Relaxed surfaces of Cd2SbAs (P212121)

Miller indices refer to the conventional cell with roughly a = 6.2 Å, b = 8.0 Å, c = 8.3 Å. A slab's termination, or an adsorbate's site, needn't be the most stable one. Unless it was free, the lattice is the bulk crystal's, which may come from another functional.

A (001) slab (8 As, 16 Cd and 8 Sb atoms), relaxed in r2SCAN+rVV10:
32
Lattice="6.2449 0 0 0 8.0581 0 0 0 29.0996" pbc="T T F"
Sb 5.516 4.326 7.258
As 3.958 0.563 7.395
Cd 6.04 6.971 7.76
Cd 3.1 2.914 8.072
Sb 2.255 7.493 9.064
As 0.797 3.441 9.242
Cd 3.846 5.282 9.504
Cd 5.653 1.208 9.55
Cd 2.828 1.001 11.299
Cd 0.556 5.16 11.297
As 5.381 7.441 11.595
Sb 4.039 3.494 11.683
Sb 0.86 0.477 13.278
As 2.326 4.62 13.338
Cd 6.149 3.075 13.526
Cd 3.501 7.026 13.571
Cd 2.744 2.997 15.528
Cd 0.095 7.104 15.573
As 3.919 0.591 15.761
Sb 5.385 4.506 15.822
Sb 2.206 7.523 17.416
As 0.864 3.412 17.504
Cd 5.689 1.131 17.803
Cd 3.417 5.03 17.801
Cd 0.592 5.237 19.549
Cd 2.399 1.253 19.596
As 5.448 7.47 19.858
Sb 3.99 3.464 20.036
Cd 3.145 6.943 21.028
Cd 0.205 2.942 21.339
As 2.287 4.593 21.705
Sb 0.729 0.297 21.841

A (100) slab (8 As, 16 Cd and 8 Sb atoms), relaxed in r2SCAN+rVV10:
32
Lattice="8.0581 0 0 0 8.3089 0 0 0 25.5157" pbc="T T F"
Sb 4.522 3.459 6.81
As 7.443 7.303 7.05
Cd 3.069 1.464 8.038
Cd 1.169 5.721 8.062
Cd 6.718 2.859 8.365
Cd 5.368 6.976 8.637
Sb 0.465 0.708 8.763
As 3.537 4.929 8.816
As 4.634 0.826 10.325
Sb 7.563 4.795 10.33
Cd 3.037 3.067 10.856
Cd 0.889 7.217 11.001
Cd 5.043 5.301 11.393
Cd 7.012 1.134 11.544
As 0.637 3.205 12.094
Sb 3.469 7.514 12.056
As 7.421 7.359 13.421
Sb 4.589 3.36 13.46
Cd 1.046 5.289 13.972
Cd 3.015 1.147 14.123
Cd 7.169 3.063 14.515
Cd 5.021 7.221 14.66
Sb 0.495 0.641 15.186
As 3.424 4.98 15.19
As 4.521 0.775 16.7
Sb 7.593 4.862 16.753
Cd 2.69 2.821 16.879
Cd 1.34 7.014 17.151
Cd 6.889 1.567 17.454
Cd 4.989 5.618 17.478
As 0.616 3.148 18.466
Sb 3.536 7.614 18.706

A (010) slab (8 As, 16 Cd and 8 Sb atoms), relaxed in r2SCAN+rVV10:
32
Lattice="6.2449 0 0 0 8.3089 0 0 0 28.5532" pbc="T T F"
Sb 4.049 0.682 7.249
As 0.941 3.231 7.373
Cd 2.552 5.197 8.043
Cd 6.128 7.328 8.1
Sb 5.368 4.712 8.665
As 2.439 7.646 8.891
Cd 3.128 2.562 9.141
Cd 6.2 1.645 9.293
Cd 0.171 5.235 11.214
Cd 3.595 7.232 11.269
As 5.445 0.927 11.732
Sb 2.31 3.355 11.716
Sb 0.943 7.522 12.699
As 4.025 5.015 12.812
Cd 2.999 1.153 13.313
Cd 5.966 3.066 13.351
Cd 2.843 5.243 15.203
Cd 6.122 7.156 15.24
As 0.903 3.294 15.741
Sb 4.066 0.787 15.855
Sb 5.433 4.954 16.837
As 2.323 7.381 16.821
Cd 0.473 1.077 17.284
Cd 3.293 3.073 17.339
Cd 3.078 6.664 19.261
Cd 0.006 5.747 19.412
As 5.561 0.663 19.662
Sb 2.246 3.597 19.889
Cd 3.005 0.981 20.453
Cd 5.675 3.112 20.51
As 4.064 5.077 21.18
Sb 0.926 7.627 21.304

A (111) slab (12 As, 24 Cd and 12 Sb atoms), relaxed in r2SCAN+rVV10 with the first 19 atoms held:
48
Lattice="10.1947 0 0 3.8254 9.6645 0 0 0 26.8397" pbc="T T F"
Cd 8.876 4.688 11.162
Cd 10.136 1.906 11.434
Cd 3.39 4.498 11.487
As 2.569 1.864 11.978
Cd 7.436 8.997 12.049
Cd 12.145 8.802 12.371
Sb 10.498 6.469 12.587
Sb 4.596 8.112 12.839
Sb 6.698 1.241 13.253
As 8.63 3.006 13.525
As 4.432 5.647 13.744
Cd 7.059 5.189 14.041
As 8.565 7.552 14.007
Cd 11.889 4.952 14.447
Sb 2.404 2.248 14.576
Cd 5.306 9.292 15.275
Cd 5.05 2.167 15.406
Cd 9.759 1.977 15.731
Cd 10.136 9.049 15.677
As 6.328 4.483 7.682
Cd 4.118 5.93 7.99
Sb 4.142 8.942 8.029
Cd 8.391 5.973 8.213
Sb 4.565 0.93 8.277
Cd 7.16 2.069 8.51
Cd 1.88 1.56 8.62
Sb 10.405 3.871 8.814
As 12.243 5.598 9.503
As 8.337 8.283 9.539
As 8.721 0.312 9.71
Cd 10.909 7.843 9.889
Cd 5.569 7.661 10.124
Sb 6.158 4.806 10.386
Cd 5.206 2.001 10.921
Cd 3.683 6.5 16.213
As 12.7 9.029 16.433
Cd 8.243 6.297 16.667
Sb 6.429 4.163 16.931
Sb 10.797 5.333 17.066
Sb 6.92 8.572 17.476
As 4.962 0.699 17.77
Cd 3.268 2.799 17.916
As 10.736 2.901 18.062
Cd 8.115 2.563 18.416
As 4.441 5.132 18.373
Cd 12.301 6.737 18.867
Cd 4.829 9.325 18.979
Sb 12.327 9.474 19.108
